Relaxed structures: P42/mnm TiO2(101) on P42/mnm MgF2(101)

1 cell of TiO2(101) on 1 of MgF2(101), with [010] along [010]; the film is strained by +0.7% and +0.0% in the plane and −0.1% along its normal. The learned potential PET-MAD placed the film on the substrate, for up to three pairs of terminations. DFT then relaxed up to 6 Å on each side of the interface, with the rest of the substrate held and the rest of the film rigid, and the same atoms of each slab alone.

The interface (32 F, 16 Mg, 32 O and 16 Ti atoms), relaxed in r2SCAN+rVV10:
96
Lattice="4.5863 0 0 0 5.495 0 0 0 53.76" pbc="T T F"
F 0.908 2.258 7.332
F 1.381 5.004 7.33
Mg 0.13 0.723 8.119
Mg 2.162 3.471 8.118
F 3.187 1.837 8.785
F 3.69 4.585 8.787
F 0.902 0.598 9.909
F 1.39 3.345 9.909
Mg 2.314 1.75 10.619
Mg 4.566 4.497 10.62
F 3.191 0.156 11.384
F 3.689 2.903 11.384
F 1.388 1.682 12.394
F 0.905 4.429 12.394
Mg 2.293 0.093 13.159
Mg 0 2.84 13.159
F 3.682 1.252 13.924
F 3.198 3.999 13.924
F 1.388 0.015 14.921
F 0.905 2.762 14.921
Mg 0 1.173 15.685
Mg 2.293 3.921 15.685
F 3.198 2.332 16.45
F 3.682 5.08 16.45
F 0.905 1.095 17.447
F 1.388 3.842 17.447
Mg 2.293 2.254 18.212
Mg 0 5.001 18.212
F 3.198 0.665 18.976
F 3.682 3.413 18.976
F 1.388 2.175 19.973
F 0.905 4.923 19.973
Mg 2.293 0.587 20.738
Mg 0 3.334 20.738
F 3.675 1.75 21.515
F 3.205 4.498 21.515
F 1.384 0.508 22.507
F 0.908 3.256 22.507
Mg 4.58 1.669 23.279
Mg 2.299 4.417 23.279
F 3.677 0.085 24.074
F 3.202 2.833 24.074
F 0.911 1.597 25.033
F 1.383 4.345 25.034
Mg 0.035 0.022 25.835
Mg 2.258 2.77 25.835
F 3.19 1.153 26.609
F 3.688 3.902 26.61
O 1.342 2.629 27.652
O 0.951 5.376 27.652
Ti 2.177 1.163 28.421
Ti 0.116 3.911 28.421
O 3.677 2.281 29.134
O 3.2 5.028 29.134
O 1.387 1.055 30.105
O 0.905 3.802 30.104
Ti 4.532 2.22 30.829
Ti 2.348 4.968 30.829
O 3.674 0.687 31.604
O 3.204 3.435 31.604
O 0.902 2.188 32.565
O 1.389 4.935 32.565
Ti 0 0.647 33.328
Ti 2.294 3.395 33.327
O 3.203 1.845 34.087
O 3.675 4.593 34.088
O 0.909 0.583 35.05
O 1.383 3.33 35.05
Ti 2.294 1.782 35.81
Ti 0 4.529 35.81
O 3.203 0.232 36.57
O 3.675 2.98 36.571
O 1.383 1.717 37.533
O 0.909 4.465 37.532
Ti 2.294 0.169 38.293
Ti 0 2.916 38.293
O 3.675 1.366 39.054
O 3.203 4.114 39.053
O 1.383 0.104 40.016
O 0.909 2.851 40.015
Ti 0 1.303 40.776
Ti 2.294 4.051 40.776
O 3.189 2.535 41.546
O 3.688 5.283 41.545
O 0.923 1.286 42.505
O 1.368 4.033 42.506
Ti 2.186 2.52 43.298
Ti 0.109 5.267 43.299
O 3.226 0.934 43.98
O 3.651 3.681 43.981
O 1.381 2.437 45.004
O 0.911 5.185 45.002
Ti 2.523 0.803 45.646
Ti 4.353 3.549 45.648
O 3.609 2.098 46.449
O 3.269 4.848 46.45

The strained slab of P42/mnm TiO2(101) alone (32 O and 16 Ti atoms), relaxed in r2SCAN+rVV10:
48
Lattice="4.5863 0 0 0 5.495 0 0 0 32" pbc="T T F"
O 1.3 2.621 6.608
O 0.991 5.368 6.609
Ti 2.073 1.191 7.396
Ti 0.218 3.938 7.396
O 3.67 2.265 8.058
O 3.207 5.012 8.058
O 1.366 1.046 9.069
O 0.925 3.794 9.07
Ti 4.49 2.202 9.758
Ti 2.389 4.95 9.757
O 3.667 0.683 10.549
O 3.211 3.431 10.549
O 0.897 2.188 11.503
O 1.394 4.935 11.503
Ti 4.586 0.657 12.274
Ti 2.294 3.405 12.274
O 3.203 1.855 13.034
O 3.675 4.603 13.035
O 0.909 0.593 13.997
O 1.383 3.34 13.997
Ti 2.294 1.792 14.757
Ti 4.586 4.539 14.757
O 3.203 0.242 15.517
O 3.675 2.99 15.518
O 1.383 1.727 16.48
O 0.909 4.474 16.479
Ti 2.294 0.179 17.24
Ti 4.586 2.926 17.24
O 3.675 1.376 18
O 3.203 4.124 18
O 1.383 0.114 18.963
O 0.909 2.861 18.962
Ti 4.586 1.313 19.723
Ti 2.294 4.061 19.722
O 3.189 2.545 20.493
O 3.688 5.293 20.492
O 0.923 1.296 21.452
O 1.368 4.043 21.453
Ti 2.186 2.53 22.245
Ti 0.109 5.277 22.246
O 3.226 0.943 22.927
O 3.651 3.691 22.928
O 0.911 5.195 23.949
O 1.381 2.447 23.951
Ti 2.523 0.813 24.593
Ti 4.353 3.559 24.595
O 3.609 2.108 25.396
O 3.269 4.857 25.396
